Relaxed structures from a DFT study of F on O's site in amorphous In-Ga-Zn oxide (In:Ga:Zn = 4:2:3)

They can include metastable forms and reference structures, such as a clean host or a free molecule. Learned potentials proposed many of the starting structures, and made any amorphous part.

A periodic cell (FGa16In32O95Zn24, charge +1), relaxed in r2SCAN:
168
Lattice="12.9333 0 0 0 12.9333 0 0 0 12.9333" pbc="T T T"
O 4.645 5.562 0.048
O 10.552 9.896 0.012
Zn 3.595 1.965 0.11
In 5.109 7.739 0.075
Zn 2.875 4.751 0.31
O 2.029 0.737 0.509
Zn 9.865 1.26 0.475
O 5.166 0.95 0.733
Ga 11.379 8.424 0.689
O 0.248 8.707 0.732
Zn 8.785 10.656 0.69
Ga 6.879 1.541 0.802
O 1.387 5.81 0.858
O 6.984 3.4 0.957
In 11.617 11.571 1.028
O 8.719 5.564 1.311
O 9.658 12.381 1.264
O 6.54 8.284 1.438
Zn 1.84 7.58 1.484
In 3.447 10.273 1.461
O 0.138 2.554 1.554
O 3.655 3.427 1.582
Zn 5.331 4.412 1.573
O 11.719 5 1.733
O 3.666 8.173 1.696
O 9.777 2.599 1.954
O 10.394 7.737 2.027
Zn 1.089 0.893 2.225
Ga 11.512 3.17 2.187
Ga 10.263 5.962 2.29
Zn 7.487 6.867 2.304
O 5.247 10.906 2.3
Zn 5.228 12.836 2.305
O 7.215 0.75 2.484
O 8.201 10.512 2.511
O 12.581 12.649 2.473
Zn 0.526 5.4 2.585
In 8.156 3.927 2.742
O 11.371 10.194 2.734
Ga 6.591 9.544 2.767
O 6.494 5.307 2.89
Zn 0.243 9.152 2.925
O 1.982 10.197 2.953
Ga 8.41 12.34 2.965
O 0.894 7.253 3.233
In 3.148 3.342 3.612
O 7.923 8.13 3.728
In 9.794 9.051 3.676
O 1.912 1.648 3.781
Zn 4.061 8.005 3.764
O 9.615 5.256 3.876
O 11.614 2.822 3.989
O 1.347 4.401 4.014
O 3.759 6.029 4.013
O 9.872 12.771 4.029
O 5.143 3.243 4.097
O 4.772 0.244 4.159
In 12.024 11.759 4.267
Zn 6.263 1.603 4.361
O 5.585 9.246 4.368
In 9.931 1.845 4.508
O 8.035 2.754 4.467
Zn 0.433 2.717 4.663
O 7.431 12.027 4.703
In 5.478 5.146 4.773
O 10.902 7.57 4.85
O 12.82 9.772 4.834
In 1.891 6.362 4.993
In 1.92 10.208 5.1
In 5.52 11.323 5.089
In 2.865 0.421 5.242
O 1.008 12.259 5.237
Zn 6.938 8.093 5.43
O 2.925 8.314 5.369
Ga 10.287 5.94 5.489
O 9.532 9.873 5.608
O 3.535 11.369 5.727
O 6.582 6.297 5.947
Ga 12.122 8.476 5.908
O 3.309 2.306 6.034
In 9.191 11.871 5.959
O 11.286 12.346 6.152
O 11.5 4.852 6.349
O 0.485 7.261 6.289
O 6.323 1.728 6.353
O 0.113 1.997 6.503
Zn 7.932 2.903 6.523
O 9.727 2.056 6.604
O 1.922 4.912 6.716
O 9.363 6.6 7.011
Ga 4.82 2.585 7.088
Zn 1.711 2.937 7.083
In 0.147 12.822 7.125
O 4.727 4.46 7.222
O 7.233 8.923 7.164
Zn 2.808 8.379 7.338
In 9.392 8.733 7.39
O 1.624 10.033 7.355
O 5.577 11.449 7.354
In 11.433 3.031 7.474
O 11.509 9.098 7.52
In 0.094 5.763 7.631
O 2.254 0.228 7.66
Zn 6.524 0.21 7.663
Zn 6.434 5.577 7.717
O 8.355 12.5 7.72
In 3.291 11.334 7.903
O 7.393 3.925 7.998
Ga 3.21 5.077 8.121
Ga 5.961 9.787 8.14
Zn 9.469 0.949 8.349
O 2.353 6.857 8.388
O 4.987 1.37 8.545
O 4.124 9.436 8.466
Ga 9.888 5.806 8.627
O 0.018 3.956 8.709
O 2.632 3.135 8.775
In 0.104 9.79 8.8
O 10.031 3.941 8.857
O 11.535 6.514 8.927
O 12.67 11.822 8.916
O 11.155 1.501 9.145
O 5.787 6.615 9.167
In 2.913 1.151 9.47
O 9.157 8.677 9.482
O 8.031 1.656 9.705
Ga 8.144 3.807 9.692
O 8.502 5.831 9.824
O 6.403 9.548 9.899
In 7.404 7.63 10.045
O 3.24 5.266 10.055
O 3.111 11.743 10.067
In 1.385 4.101 10.3
Ga 2.349 7.106 10.26
O 1.609 8.967 10.253
In 5.923 1.701 10.43
Zn 12.164 7.362 10.454
In 11.93 12.913 10.522
In 10.909 3.068 10.638
O 11.928 9.269 10.604
O 9.888 12.138 10.601
O 1.02 0.982 10.706
In 3.625 9.743 10.724
O 6.62 12.457 10.703
O 6.451 3.81 10.82
In 5.143 5.537 10.847
In 9.933 10.032 10.841
Ga 8.347 0.174 10.899
O 0.806 6.261 10.889
O 4.049 1.44 11.192
O 3.814 7.679 11.278
Ga 6.462 10.718 11.34
O 9.105 3.679 11.394
O 12.51 3.9 11.607
In 1.968 12.339 11.843
O 6.795 6.681 11.894
Zn 0.58 9.689 11.932
O 8.112 10.259 11.945
O 11.35 1.418 12.088
O 2.193 3.362 12.084
O 12.794 11.653 12.153
O 5.079 9.961 12.298
In 7.826 4.862 12.435
F 11.319 6.937 12.385
O 8.137 1.074 12.502
In 0.502 2.137 12.517
Zn 12.861 5.487 12.617
O 2.417 10.442 12.584

A periodic cell (FGa16In32O95Zn24, charge +1), relaxed in HSE06:
168
Lattice="12.9333 0 0 0 12.9333 0 0 0 12.9333" pbc="T T T"
O 4.646 5.573 0.024
O 10.557 9.889 0.017
Zn 3.597 1.948 0.098
In 5.1 7.75 0.056
Zn 2.876 4.75 0.288
O 2.023 0.737 0.494
Zn 9.867 1.251 0.48
O 5.171 0.964 0.749
Ga 11.372 8.419 0.698
O 0.237 8.713 0.746
Zn 8.796 10.682 0.688
Ga 6.883 1.538 0.805
O 1.38 5.795 0.854
O 6.993 3.399 0.95
In 11.619 11.547 1.048
O 8.716 5.564 1.314
O 9.689 12.379 1.277
O 6.502 8.265 1.45
O 0.097 2.512 1.529
Zn 5.338 4.42 1.538
Zn 1.828 7.565 1.475
In 3.407 10.263 1.479
O 3.661 3.438 1.567
O 3.648 8.18 1.672
O 11.716 4.987 1.762
O 9.77 2.616 1.936
O 10.404 7.725 2.037
Zn 1.076 0.886 2.214
Ga 11.502 3.162 2.191
O 5.219 10.897 2.236
Ga 10.26 5.953 2.291
Zn 7.479 6.867 2.312
Zn 5.244 12.819 2.304
O 7.214 0.74 2.484
O 8.169 10.528 2.493
O 12.622 12.58 2.485
Zn 0.526 5.404 2.59
In 8.164 3.924 2.735
Ga 6.567 9.562 2.736
O 11.359 10.179 2.762
O 6.497 5.286 2.882
Zn 0.25 9.143 2.951
O 1.993 10.181 2.991
Ga 8.396 12.334 2.989
O 0.908 7.245 3.239
In 3.13 3.33 3.573
O 7.926 8.141 3.721
In 9.795 9.035 3.692
O 1.917 1.641 3.772
Zn 4.041 8.035 3.762
O 9.612 5.26 3.879
O 11.611 2.78 3.98
O 1.36 4.394 4.011
O 3.756 6.065 4.01
O 9.855 12.784 4.042
O 5.094 3.254 4.13
O 4.778 0.226 4.163
O 5.579 9.279 4.345
In 12.04 11.743 4.28
Zn 6.24 1.62 4.369
In 9.925 1.844 4.531
O 8.04 2.755 4.453
Zn 0.43 2.712 4.666
In 5.459 5.162 4.737
O 7.432 12.001 4.715
O 10.91 7.57 4.857
O 12.835 9.772 4.854
In 1.904 6.367 4.997
In 1.927 10.213 5.131
In 5.523 11.327 5.117
In 2.87 0.414 5.231
O 1.021 12.26 5.258
Zn 6.928 8.104 5.417
O 2.922 8.326 5.387
Ga 10.29 5.943 5.487
O 9.55 9.869 5.618
O 3.536 11.381 5.75
O 6.523 6.312 5.93
Ga 12.13 8.472 5.916
In 9.204 11.859 5.956
O 3.296 2.262 6.068
O 11.299 12.343 6.138
O 0.482 7.241 6.273
O 6.322 1.742 6.358
O 11.487 4.845 6.352
O 0.109 2 6.513
Zn 7.93 2.908 6.523
O 9.736 2.08 6.609
O 1.933 4.916 6.716
O 9.372 6.609 7.007
Ga 4.807 2.573 7.094
Zn 1.711 2.936 7.109
O 7.242 8.94 7.142
In 0.149 12.831 7.127
O 4.721 4.438 7.254
Zn 2.829 8.394 7.358
In 9.396 8.732 7.394
O 1.631 10.037 7.381
O 5.586 11.447 7.351
In 11.439 3.035 7.492
O 11.518 9.091 7.524
In 0.092 5.751 7.604
O 2.239 0.215 7.712
Zn 6.532 0.208 7.656
Zn 6.417 5.576 7.699
O 8.371 12.518 7.692
In 3.286 11.343 7.924
O 7.426 3.953 7.993
Ga 3.21 5.075 8.127
Ga 5.976 9.791 8.138
Zn 9.462 0.97 8.351
O 2.38 6.859 8.388
O 4.991 1.363 8.546
O 4.139 9.467 8.49
Ga 9.908 5.806 8.613
O 0.046 3.962 8.681
O 2.628 3.126 8.8
In 0.094 9.811 8.802
O 10.052 3.949 8.872
O 11.554 6.51 8.905
O 12.645 11.833 8.908
O 11.152 1.512 9.158
O 5.815 6.612 9.175
In 2.916 1.153 9.493
O 9.171 8.681 9.48
O 8.03 1.653 9.719
Ga 8.147 3.851 9.692
O 8.531 5.848 9.815
O 6.473 9.543 9.87
In 7.424 7.622 10.047
O 3.246 5.267 10.056
O 3.094 11.742 10.093
In 1.383 4.108 10.29
Ga 2.351 7.105 10.252
O 1.594 8.97 10.256
In 5.937 1.718 10.404
Zn 12.162 7.365 10.434
In 11.92 12.915 10.521
O 11.919 9.273 10.595
O 9.886 12.134 10.597
O 1.014 0.967 10.719
In 10.887 3.057 10.654
In 3.596 9.749 10.738
O 6.623 12.453 10.698
O 6.457 3.824 10.807
In 5.152 5.539 10.835
In 9.931 10.034 10.844
Ga 8.342 0.165 10.904
O 0.809 6.259 10.876
O 4.079 1.477 11.176
O 3.797 7.687 11.275
Ga 6.476 10.707 11.31
O 9.097 3.703 11.388
O 12.503 3.891 11.582
O 6.806 6.674 11.887
Zn 0.564 9.686 11.937
O 8.123 10.28 11.943
In 1.935 12.329 11.851
O 11.344 1.419 12.074
O 2.17 3.365 12.071
O 5.092 9.933 12.239
O 12.778 11.651 12.162
In 7.826 4.865 12.443
F 11.331 6.941 12.387
O 8.138 1.057 12.511
In 0.497 2.138 12.5
Zn 12.872 5.477 12.592
O 2.414 10.452 12.6

A periodic cell (FGa16In32O95Zn24, charge -1), relaxed in r2SCAN:
168
Lattice="12.9333 0 0 0 12.9333 0 0 0 12.9333" pbc="T T T"
O 10.474 9.75 0.046
Zn 3.634 1.88 0.107
Zn 2.913 4.689 0.198
O 2.024 0.749 0.499
Zn 9.933 1.164 0.502
Ga 11.427 8.12 0.453
O 5.202 0.823 0.684
Ga 6.913 1.461 0.788
Zn 8.81 10.572 0.761
O 1.492 5.738 0.925
O 6.985 3.256 1.017
O 12.919 9.26 0.962
In 11.687 11.217 1.123
Zn 5.441 4.356 1.294
O 8.839 5.623 1.282
O 6.716 8.389 1.309
In 3.542 10.194 1.349
O 9.758 12.33 1.308
O 3.723 3.382 1.516
O 0.084 2.417 1.61
O 3.917 8.145 1.569
O 11.732 4.966 1.871
O 9.796 2.536 2.014
Zn 2.583 6.911 2.032
O 10.545 7.766 2.069
Zn 1.062 0.766 2.198
Ga 11.509 3.151 2.236
Zn 7.537 6.907 2.193
O 5.245 10.883 2.313
Zn 5.286 12.8 2.317
Ga 10.323 6.021 2.401
O 7.241 0.685 2.483
O 12.85 12.267 2.476
In 8.167 3.928 2.599
Zn 0.559 5.279 2.613
O 8.141 10.54 2.553
O 6.503 5.347 2.683
Zn 0.581 8.945 2.792
Ga 6.578 9.535 2.753
Ga 8.528 12.344 2.934
O 10.965 10.433 3.004
O 2.452 9.778 3.156
O 1.031 7.087 3.285
In 3.193 3.163 3.526
O 7.849 8.085 3.731
In 9.705 9.023 3.704
O 1.892 1.546 3.76
O 3.699 6.294 3.787
O 9.585 5.256 3.919
Zn 3.937 8.393 3.889
O 11.639 2.851 4.049
O 1.473 4.314 4.033
O 9.884 12.882 4.089
O 4.756 0.297 4.153
O 5.123 3.31 4.164
Zn 6.301 1.634 4.336
In 11.992 11.704 4.294
O 7.991 2.842 4.424
O 5.622 9.33 4.424
In 9.882 1.951 4.494
In 5.432 5.311 4.462
O 12.905 9.626 4.618
Zn 0.469 2.672 4.668
O 7.431 12.134 4.737
O 10.824 7.567 4.892
In 1.945 6.308 5.096
In 5.538 11.396 5.093
In 1.892 10.167 5.226
In 2.831 0.383 5.272
O 0.981 12.195 5.298
Ga 10.236 5.937 5.546
Zn 6.915 8.121 5.484
O 2.925 8.257 5.575
O 9.3 9.864 5.648
Ga 12.152 8.45 5.816
O 3.534 11.366 5.755
O 6.411 6.316 5.861
O 3.27 2.284 6.019
In 9.175 11.905 5.959
O 11.28 12.221 6.205
O 6.327 1.769 6.345
O 0.441 7.203 6.28
O 0.097 2.003 6.531
Zn 7.922 2.968 6.488
O 11.459 4.915 6.462
O 9.722 2.105 6.603
O 1.896 4.918 6.781
Ga 4.795 2.585 7.047
Zn 1.705 2.947 7.078
O 9.313 6.62 7.065
In 0.1 12.823 7.168
O 4.676 4.412 7.337
O 7.144 8.789 7.312
O 5.58 11.489 7.345
In 9.419 8.764 7.391
O 11.542 9.12 7.415
O 1.587 10.037 7.416
In 11.421 3.064 7.516
Zn 2.799 8.377 7.493
Zn 6.531 0.249 7.644
Zn 6.352 5.536 7.615
O 2.212 0.256 7.673
O 8.353 12.55 7.725
In 0.069 5.855 7.773
In 3.248 11.376 7.938
O 7.505 4.036 7.956
Ga 5.924 9.855 8.15
Ga 3.174 5.035 8.222
Zn 9.475 0.986 8.371
O 4.92 1.349 8.496
O 2.249 6.838 8.463
O 4.095 9.499 8.499
Ga 9.88 5.819 8.661
O 2.519 3.173 8.82
O 12.858 4.032 8.814
In 0.038 9.763 8.844
O 10.015 3.972 8.917
O 12.667 11.819 8.95
O 5.742 6.592 9.086
O 11.483 6.605 9.077
O 11.164 1.549 9.157
O 9.084 8.831 9.427
In 2.84 1.2 9.498
O 8.076 1.685 9.722
Ga 8.098 3.737 9.72
In 7.322 7.737 9.803
O 8.484 5.921 9.867
O 6.329 9.648 9.927
O 3.265 5.285 10.123
O 3.063 11.777 10.079
Ga 2.36 7.138 10.329
O 1.585 8.999 10.305
In 5.879 1.666 10.375
In 1.314 4.192 10.386
O 9.891 12.133 10.535
In 11.893 12.931 10.54
O 6.362 3.705 10.583
O 11.886 9.265 10.609
O 6.595 12.526 10.633
O 0.972 1.018 10.714
In 10.934 3.168 10.698
In 5.25 5.469 10.796
Zn 11.953 7.3 10.785
In 3.584 9.801 10.75
Ga 8.359 0.146 10.903
O 0.833 6.278 10.913
In 9.895 10.007 10.926
O 4.025 1.401 11.182
O 3.855 7.762 11.238
O 9.089 3.811 11.434
Ga 6.421 10.819 11.364
O 6.804 6.832 11.743
O 12.484 4.049 11.777
In 1.878 12.352 11.845
F 9.788 7.375 11.9
O 2.196 3.302 12.047
Zn 0.528 9.701 11.981
O 8.094 10.539 11.967
O 11.34 1.493 12.071
In 8.563 5.682 12.092
O 12.749 11.668 12.128
O 5.049 10.057 12.33
O 8.204 1 12.518
In 0.473 2.195 12.545
O 2.382 10.471 12.604
Zn 12.808 5.879 12.713
O 4.662 5.561 12.875
In 5.24 7.771 12.897

A periodic cell (FGa16In32O95Zn24, charge -1), relaxed in HSE06:
168
Lattice="12.9333 0 0 0 12.9333 0 0 0 12.9333" pbc="T T T"
O 10.475 9.755 0.037
Zn 3.638 1.85 0.103
Zn 2.921 4.68 0.164
O 2.011 0.75 0.488
Zn 9.93 1.157 0.518
Ga 11.419 8.128 0.463
O 5.205 0.817 0.704
Zn 8.817 10.605 0.746
Ga 6.913 1.444 0.805
O 1.505 5.713 0.931
O 6.986 3.234 1.038
O 12.903 9.273 0.985
In 11.679 11.206 1.145
Zn 5.453 4.355 1.265
O 8.83 5.62 1.285
O 6.672 8.359 1.322
O 9.774 12.327 1.329
In 3.517 10.169 1.354
O 3.729 3.383 1.492
O 3.881 8.139 1.5
O 0.056 2.399 1.584
O 11.725 4.959 1.896
O 9.793 2.549 2.01
Zn 2.591 6.898 2.033
O 10.534 7.763 2.075
Zn 1.042 0.765 2.187
Ga 11.505 3.146 2.241
Zn 7.526 6.902 2.21
O 5.225 10.862 2.262
Zn 5.302 12.77 2.326
Ga 10.315 6.018 2.397
O 7.236 0.665 2.496
O 8.122 10.54 2.527
O 12.849 12.25 2.488
In 8.173 3.923 2.595
Zn 0.554 5.291 2.615
O 6.504 5.327 2.686
Ga 6.564 9.542 2.731
Zn 0.591 8.944 2.81
O 10.951 10.436 3.031
Ga 8.516 12.326 2.961
O 2.466 9.769 3.177
O 1.045 7.086 3.288
In 3.167 3.165 3.474
O 1.903 1.542 3.75
O 7.853 8.096 3.731
In 9.705 9.017 3.717
O 3.704 6.326 3.793
O 9.585 5.266 3.922
Zn 3.928 8.409 3.922
O 11.639 2.81 4.041
O 1.48 4.31 4.023
O 9.862 12.893 4.107
O 4.769 0.274 4.166
O 5.066 3.32 4.17
Zn 6.272 1.662 4.342
In 12.004 11.695 4.301
O 7.994 2.842 4.415
In 5.415 5.308 4.439
O 5.617 9.348 4.405
In 9.879 1.952 4.511
O 12.921 9.635 4.636
Zn 0.471 2.669 4.673
O 7.441 12.07 4.743
O 10.831 7.573 4.896
In 1.955 6.317 5.095
In 5.544 11.39 5.121
In 1.9 10.175 5.249
In 2.843 0.381 5.259
O 1 12.2 5.307
Ga 10.245 5.944 5.545
Zn 6.901 8.116 5.474
O 2.913 8.266 5.599
O 9.349 9.861 5.668
O 6.358 6.318 5.845
Ga 12.155 8.455 5.821
O 3.536 11.375 5.776
In 9.193 11.892 5.959
O 3.258 2.245 6.055
O 11.299 12.23 6.188
O 6.322 1.783 6.349
O 0.432 7.187 6.253
O 0.096 2.008 6.54
Zn 7.922 2.967 6.491
O 11.452 4.912 6.463
O 9.737 2.132 6.608
O 1.928 4.928 6.763
Ga 4.779 2.567 7.064
Zn 1.7 2.954 7.104
O 9.331 6.627 7.068
In 0.111 12.832 7.162
O 7.153 8.807 7.284
O 5.592 11.482 7.341
O 4.684 4.387 7.372
In 9.43 8.759 7.399
O 11.557 9.11 7.425
O 1.59 10.048 7.435
In 11.43 3.075 7.534
Zn 2.805 8.392 7.519
Zn 6.539 0.243 7.635
Zn 6.348 5.532 7.603
O 2.201 0.246 7.721
In 0.074 5.861 7.746
O 8.372 12.575 7.697
O 7.55 4.067 7.949
In 3.241 11.384 7.958
Ga 5.934 9.851 8.145
Ga 3.175 5.027 8.221
Zn 9.476 1.01 8.374
O 4.929 1.332 8.5
O 2.242 6.838 8.46
O 4.103 9.526 8.518
Ga 9.894 5.817 8.661
O 2.529 3.166 8.838
O 12.917 4.042 8.752
In 0.031 9.791 8.847
O 10.042 3.978 8.943
O 12.641 11.836 8.935
O 5.775 6.595 9.088
O 11.502 6.591 9.06
O 11.164 1.567 9.177
O 9.098 8.831 9.428
In 2.834 1.202 9.522
O 8.079 1.692 9.735
Ga 8.096 3.757 9.719
In 7.342 7.734 9.812
O 8.505 5.931 9.872
O 6.39 9.647 9.9
O 3.272 5.292 10.11
O 3.042 11.775 10.103
Ga 2.358 7.136 10.318
O 1.567 9.002 10.309
In 5.885 1.673 10.356
In 1.302 4.202 10.368
In 11.888 0.002 10.54
O 9.89 12.142 10.531
O 6.357 3.71 10.557
O 11.876 9.283 10.596
O 6.596 12.535 10.63
O 0.965 1.005 10.727
In 10.895 3.146 10.73
In 5.255 5.47 10.773
Zn 11.968 7.317 10.755
In 3.55 9.807 10.767
Ga 8.355 0.146 10.914
O 0.842 6.273 10.913
In 9.894 10.024 10.919
O 4.045 1.428 11.171
O 3.845 7.772 11.218
Ga 6.426 10.816 11.334
O 9.067 3.826 11.437
O 12.47 4.038 11.739
O 6.808 6.834 11.737
F 9.801 7.347 11.923
In 1.848 12.344 11.856
O 2.17 3.307 12.019
Zn 0.505 9.704 11.991
O 8.099 10.569 11.952
O 11.333 1.487 12.073
In 8.556 5.689 12.097
O 12.735 11.669 12.134
O 5.054 10.045 12.278
O 8.202 0.983 12.534
In 0.467 2.202 12.528
O 2.375 10.481 12.619
Zn 12.834 5.877 12.707
O 4.674 5.554 12.842
In 5.23 7.776 12.868
